Relaxed surfaces of V2TiO4 (Imma)

Miller indices refer to the conventional cell with roughly a = 6.0 Å, b = 12.1 Å, c = 8.7 Å. A slab's termination, or an adsorbate's site, needn't be the most stable one. Unless it was free, the lattice is the bulk crystal's, which may come from another functional.

A (001) slab (48 O, 12 Ti and 24 V atoms), relaxed in r2SCAN+U with the first 30 atoms held:
84
Lattice="5.9896 0 0 0 12.1882 0 0 0 27.65" pbc="T T F"
O 2.995 9.141 11.643
O 0 3.047 11.714
O 3.002 6.115 11.824
V 1.497 7.634 11.84
V 4.492 7.676 11.84
V 1.497 10.606 11.84
V 4.492 10.649 11.84
O 2.988 12.167 11.824
O 5.983 6.115 11.856
O 0.007 12.167 11.856
O 2.995 3.047 11.966
O 0 9.141 12.038
Ti 2.977 1.44 12.939
Ti 3.013 4.654 12.939
V 0 3.047 13.849
V 5.945 0 13.987
O 1.475 1.481 13.989
O 4.476 1.516 13.988
O 1.514 4.579 13.988
O 4.515 4.613 13.989
V 0.044 6.094 13.987
O 1.514 7.61 13.986
O 4.515 7.575 13.984
O 1.475 10.708 13.984
O 4.476 10.673 13.986
V 0 9.141 14.125
Ti 3.013 7.535 15.035
Ti 2.977 10.748 15.035
O 0 3.047 15.936
O 2.995 9.141 16.007
O 0 3.047 7.39
O 5.986 0.141 7.647
O 0.004 5.953 7.647
O 2.992 0.366 7.671
V 1.464 1.585 7.666
V 4.537 1.572 7.667
O 2.995 3.047 7.728
V 1.453 4.523 7.667
V 4.526 4.509 7.666
O 2.998 5.728 7.671
O 0 9.141 7.693
Ti 5.97 7.532 8.591
Ti 0.02 10.75 8.591
V 2.995 9.141 9.594
V 3.043 0.001 9.661
O 1.531 1.515 9.733
O 4.495 1.554 9.722
O 1.495 4.54 9.722
O 4.458 4.579 9.733
V 2.946 6.093 9.661
O 1.476 7.616 9.675
O 4.467 7.58 9.671
O 1.523 10.702 9.671
O 4.514 10.667 9.675
V 2.995 3.047 9.87
Ti 0.017 1.437 10.759
Ti 5.973 4.657 10.759
O 0.006 0.022 16.122
O 2.984 0.047 16.121
V 4.496 1.532 16.134
V 1.49 1.575 16.139
V 4.5 4.519 16.139
V 1.493 4.562 16.134
O 3.005 6.047 16.121
O 5.984 6.072 16.122
O 2.995 3.047 16.333
O 0 9.141 16.251
Ti 5.978 7.55 17.259
Ti 0.012 10.733 17.259
V 2.995 9.141 18.079
V 2.966 6.226 18.178
O 4.457 7.632 18.242
O 1.502 7.65 18.248
O 4.488 10.632 18.248
O 1.533 10.651 18.242
V 3.024 12.056 18.178
O 1.609 1.433 18.312
O 4.404 1.454 18.305
O 1.586 4.64 18.305
O 4.381 4.662 18.312
V 2.995 3.047 18.367
Ti 0.01 1.765 19.147
Ti 5.979 4.329 19.147
O 0 3.047 20.474

A (120) slab (80 O, 20 Ti and 40 V atoms), relaxed in r2SCAN+U:
140
Lattice="8.5858 0 0 0 17.0897 0 0 0 25.289" pbc="T T F"
Ti 5.843 6.002 7.875
Ti 2.755 14.502 7.91
O 6.363 7.887 8.127
O 2.214 16.391 8.103
O 4.361 2.171 8.331
O 6.471 4.301 8.339
O 4.13 6.469 8.319
O 4.46 14.988 8.341
V 4.174 0.049 8.434
O 8.294 2.309 8.353
O 2.111 4.372 8.4
O 2.338 8.639 8.413
O 4.243 10.731 8.367
O 0.295 10.774 8.44
V 8.553 12.75 8.442
O 2.122 12.794 8.35
O 6.479 12.939 8.389
O 6.251 0.128 8.469
V 6.453 2.06 8.519
V 0.028 4.253 8.505
V 2.074 6.483 8.5
V 4.402 8.635 8.47
V 2.153 10.58 8.51
O 8.576 14.878 8.523
V 6.511 15.078 8.457
O 8.579 6.365 8.556
Ti 3.25 3.274 9.277
Ti 5.346 11.856 9.294
Ti 7.6 7.539 9.491
Ti 0.97 16.054 9.456
O 2.264 2.111 10.428
O 6.325 10.673 10.432
O 4.288 0.006 10.528
O 8.552 0.11 10.498
V 0.111 2.192 10.45
O 6.58 2.192 10.508
O 4.252 4.274 10.478
V 6.393 4.317 10.516
V 4.293 6.381 10.492
O 6.452 6.467 10.529
O 4.296 8.502 10.546
V 2.165 8.616 10.518
O 2.016 10.714 10.536
V 8.481 10.727 10.467
O 0.056 12.862 10.504
O 4.332 12.872 10.474
O 2.129 14.98 10.486
V 4.304 14.988 10.541
O 6.422 15.019 10.522
V 6.43 0.052 10.564
O 8.524 4.329 10.559
O 2.175 6.48 10.553
O 0.036 8.64 10.569
V 2.188 12.801 10.551
Ti 1.014 5.433 11.542
Ti 7.566 13.947 11.508
Ti 3.236 1.052 11.619
Ti 5.352 9.586 11.598
O 8.575 2.089 12.636
V 6.428 2.178 12.619
O 1.986 4.272 12.645
V 4.118 4.272 12.645
O 6.204 4.272 12.645
O 4.278 6.417 12.603
O 6.457 8.534 12.613
O 4.306 10.669 12.65
O 2.374 12.817 12.645
V 4.46 12.817 12.645
O 6.593 12.817 12.645
O 0.01 14.948 12.631
V 2.154 14.941 12.618
O 4.306 14.965 12.639
O 2.127 17.084 12.627
V 8.583 17.058 12.603
O 6.457 0.011 12.676
O 4.278 2.127 12.686
V 6.428 6.367 12.67
O 8.575 6.456 12.653
O 2.127 8.55 12.662
V 8.583 8.576 12.686
O 0.01 10.686 12.658
V 2.154 10.693 12.671
Ti 1.014 3.111 13.747
Ti 3.236 7.493 13.67
Ti 5.352 16.049 13.691
Ti 7.566 11.688 13.781
O 4.296 0.043 14.743
O 2.175 2.065 14.736
O 8.524 4.216 14.73
V 6.43 8.493 14.725
V 4.304 10.647 14.748
V 2.188 12.834 14.738
O 0.036 16.995 14.72
O 6.452 2.077 14.76
V 4.293 2.164 14.797
V 6.393 4.228 14.773
O 4.252 4.271 14.811
V 0.111 6.352 14.839
O 6.58 6.352 14.781
O 8.552 8.435 14.791
O 4.288 8.539 14.761
O 6.422 10.616 14.767
O 2.129 10.654 14.803
O 0.056 12.772 14.785
O 4.332 12.762 14.815
O 2.016 14.921 14.753
V 8.481 14.908 14.822
V 2.165 17.019 14.771
O 2.264 6.434 14.861
O 6.325 14.962 14.857
Ti 7.6 1.006 15.798
Ti 0.97 9.581 15.833
Ti 3.25 5.271 16.012
Ti 5.346 13.778 15.995
O 8.579 2.18 16.733
V 2.074 2.062 16.789
V 0.028 4.292 16.784
V 6.453 6.485 16.77
O 6.251 8.416 16.82
V 6.511 10.557 16.832
O 8.576 10.757 16.766
V 8.553 12.885 16.847
O 0.295 14.861 16.849
V 2.153 15.054 16.779
V 4.402 17 16.819
O 2.111 4.173 16.889
O 6.471 4.244 16.95
O 8.294 6.235 16.936
V 4.174 8.496 16.855
O 4.46 10.646 16.948
O 6.479 12.696 16.9
O 2.122 12.84 16.939
O 4.243 14.903 16.922
O 2.338 16.995 16.876
O 4.13 2.076 16.97
O 4.361 6.374 16.958
O 6.363 0.658 17.162
O 2.214 9.244 17.186
Ti 5.843 2.542 17.414
Ti 2.755 11.132 17.379

A (001) slab (48 O, 12 Ti and 24 V atoms), relaxed in r2SCAN+U with the first 38 atoms held:
84
Lattice="5.9896 0 0 0 12.1882 0 0 0 27.7921" pbc="T T F"
O 2.995 9.141 11.643
O 0 3.047 11.714
O 3.002 6.115 11.824
V 1.497 7.634 11.84
V 4.492 7.676 11.84
V 1.497 10.606 11.84
V 4.492 10.649 11.84
O 2.988 12.167 11.824
O 5.983 6.115 11.856
O 0.007 12.167 11.856
O 2.995 3.047 11.966
O 0 9.141 12.038
Ti 2.977 1.44 12.939
Ti 3.013 4.654 12.939
V 0 3.047 13.849
V 5.945 0 13.987
O 1.475 1.481 13.989
O 4.476 1.516 13.988
O 1.514 4.579 13.988
O 4.515 4.613 13.989
V 0.044 6.094 13.987
O 1.514 7.61 13.986
O 4.515 7.575 13.984
O 1.475 10.708 13.984
O 4.476 10.673 13.986
V 0 9.141 14.125
Ti 3.013 7.535 15.035
Ti 2.977 10.748 15.035
O 0 3.047 15.936
O 2.995 9.141 16.007
O 0.007 0.021 16.117
O 2.988 0.021 16.149
V 4.492 1.54 16.133
V 1.497 1.582 16.133
V 4.492 4.512 16.133
V 1.497 4.555 16.133
O 3.002 6.073 16.149
O 5.983 6.073 16.117
O 0 3.047 7.25
O 0 0.092 7.625
V 4.599 1.582 7.642
V 1.39 4.512 7.642
O 0 6.002 7.625
V 1.475 1.6 7.654
O 2.995 3.047 7.721
V 4.515 4.494 7.654
O 0 9.141 7.698
Ti 5.978 7.536 8.602
Ti 0.012 10.747 8.602
V 2.995 9.141 9.597
V 3.007 0.024 9.661
O 1.516 1.512 9.73
O 4.483 1.53 9.711
O 1.507 4.564 9.711
O 4.473 4.582 9.73
V 2.983 6.07 9.661
O 1.496 7.6 9.68
O 4.47 7.577 9.687
O 1.52 10.705 9.687
O 4.494 10.683 9.68
V 2.995 3.047 9.846
Ti 0.001 1.435 10.758
Ti 5.988 4.659 10.758
O 2.995 3.047 16.291
O 0 9.141 16.291
Ti 5.98 7.521 17.266
Ti 0.01 10.762 17.266
O 1.6 7.588 18.13
O 4.373 7.582 18.136
V 2.995 9.141 18.075
O 1.616 10.7 18.136
O 4.39 10.694 18.13
O 1.648 1.38 18.219
O 4.363 1.41 18.246
O 1.627 4.685 18.246
O 4.342 4.714 18.219
V 2.978 6.156 18.185
V 3.012 12.127 18.185
V 2.995 3.047 18.355
Ti 0.012 1.443 19.32
Ti 5.978 4.651 19.32
O 0.004 0.084 20.24
O 0 3.047 20.234
O 5.986 6.01 20.24

A (013) slab (64 O, 16 Ti and 32 V atoms), relaxed in r2SCAN+U with the first 46 atoms held:
112
Lattice="5.9896 0 0 2.9948 18.7796 0 0 0 25.7219" pbc="T T F"
Ti 2.977 13.507 10.838
O 3.002 18.313 10.822
O 5.983 18.306 10.853
V 5.99 8.868 10.967
V 1.497 1.049 11.194
V 4.492 1.008 11.185
O 4.476 10.39 11.182
O 7.464 10.425 11.188
O 5.99 2.521 11.337
Ti 3.013 7.096 11.486
V 5.945 11.866 11.529
Ti 3.013 16.636 11.573
O 2.995 2.431 11.721
V 1.497 3.943 11.874
V 4.492 3.902 11.864
O 4.476 13.341 11.877
O 7.464 13.306 11.87
V 5.99 14.863 12.091
O 3.002 5.418 12.237
O 5.983 5.425 12.205
Ti 2.977 10.224 12.22
O 7.503 16.323 12.577
O 4.515 16.356 12.586
O 2.995 8.437 12.8
V 6.034 17.798 12.922
O 5.99 8.38 13.045
O 1.52 0.461 13.258
O 4.508 0.494 13.268
Ti 5.971 6.593 13.624
O 2.988 11.392 13.639
O 5.997 11.399 13.608
V 2.995 1.954 13.753
O 1.481 3.476 13.968
O 4.47 3.51 13.975
V 4.492 12.874 13.971
V 7.487 12.915 13.98
O 5.99 14.386 14.123
Ti 6.008 0.181 14.272
V 2.951 4.951 14.315
Ti 6.008 9.721 14.359
O 2.995 14.296 14.508
O 1.481 6.427 14.663
O 4.47 6.392 14.656
V 4.492 15.767 14.65
V 7.487 15.809 14.66
V 2.995 7.949 14.878
O 3.018 3.5 7.461
V 2.985 12.916 7.531
O 4.453 14.277 7.734
O 7.535 14.293 7.766
O 3.039 6.549 8.137
Ti 2.988 1.828 8.217
O 5.908 6.679 8.245
V 2.996 15.754 8.246
V 1.528 7.931 8.477
V 4.496 7.867 8.495
O 7.492 17.236 8.461
O 4.462 17.255 8.459
O 3.09 9.343 8.591
Ti 3.028 4.825 8.739
Ti 5.992 13.928 8.651
V 8.958 18.646 8.792
O 5.92 9.328 8.902
O 1.39 1.426 9.042
V 7.531 10.76 9.025
O 4.576 1.452 9.069
V 4.422 10.756 9.1
V 5.997 3.016 9.359
O 5.987 12.235 9.433
Ti 5.977 17.078 9.438
O 2.982 12.261 9.47
O 1.533 4.466 9.77
O 4.518 4.5 9.788
O 5.976 15.26 9.991
V 6.049 5.935 10.109
O 2.993 15.286 10.264
O 1.503 7.434 10.511
O 4.529 7.397 10.494
Ti 5.972 3.333 15.011
O 3.002 17.26 14.975
O 5.983 17.309 15.03
O 1.529 9.413 15.334
O 4.508 9.352 15.36
O 5.981 1.519 15.6
V 3.049 10.858 15.734
O 2.974 1.493 15.791
O 4.523 12.345 16.069
O 7.511 12.3 16.066
O 5.994 4.587 16.283
Ti 5.965 18.522 16.437
O 2.961 4.571 16.459
V 2.996 13.794 16.485
V 1.405 6.037 16.71
V 4.546 5.995 16.7
O 4.377 15.398 16.8
O 7.562 15.362 16.776
O 3.045 7.458 16.954
V 2.953 16.965 17.022
Ti 2.971 2.822 17.148
Ti 6.01 11.962 17.102
V 1.467 8.831 17.347
O 5.912 7.397 17.361
V 4.498 8.911 17.358
O 4.366 18.428 17.35
O 7.553 18.438 17.361
V 5.97 1.234 17.595
O 3.067 10.073 17.633
Ti 5.973 14.955 17.61
O 5.946 10.232 17.692
O 1.455 2.365 17.995
O 4.504 2.385 17.974
O 6 13.289 18.377

A (011) slab (32 O, 8 Ti and 16 V atoms), relaxed in r2SCAN+U with the first 24 atoms held:
56
Lattice="5.9896 0 0 2.9948 7.4543 0 0 0 28.6263" pbc="T T F"
O 4.508 1.233 11.63
V 4.492 4.967 11.633
O 1.52 1.26 11.651
V 7.487 5.002 11.658
O 5.99 6.313 12.34
V 3.039 2.472 12.502
O 2.995 6.086 12.663
V 4.492 7.397 13.345
O 1.52 3.684 13.352
O 4.508 3.712 13.373
V 7.487 7.432 13.37
O 2.988 1.228 14.231
Ti 6.008 3.046 14.188
O 5.997 1.21 14.257
V 2.995 4.884 14.369
O 7.471 6.216 15.137
O 4.47 6.245 15.156
O 5.99 3.8 15.908
V 5.945 0 16.011
Ti 2.977 1.781 15.984
Ti 5.971 5.673 16.038
O 2.995 3.655 16.114
O 1.475 1.209 16.866
O 4.476 1.238 16.885
V 5.831 2.52 7.661
O 4.42 3.767 8.042
O 7.359 3.629 8.071
O 3.053 1.383 8.985
Ti 2.927 3.112 8.982
V 5.93 4.846 9.002
O 6.018 1.175 9.066
Ti 2.981 6.759 9.178
O 7.392 6.101 9.814
O 4.561 6.159 9.857
V 3.008 0.091 10.601
Ti 6.009 1.9 10.836
O 2.973 3.717 10.764
O 5.991 3.742 10.756
V 5.976 2.554 17.604
O 3.037 6.269 17.746
Ti 2.983 4.442 17.834
O 5.989 6.187 17.815
O 4.524 3.772 18.591
O 7.423 3.782 18.58
V 1.572 0.068 18.713
V 7.489 7.422 18.673
O 5.964 1.349 19.335
O 3.088 1.235 19.571
V 5.994 5.018 19.608
V 1.56 2.488 20.238
V 4.469 2.479 20.18
O 7.516 6.113 20.309
O 4.549 6.165 20.288
O 5.921 3.607 20.842
Ti 3.045 5.385 21.001
O 3.098 3.534 21.131
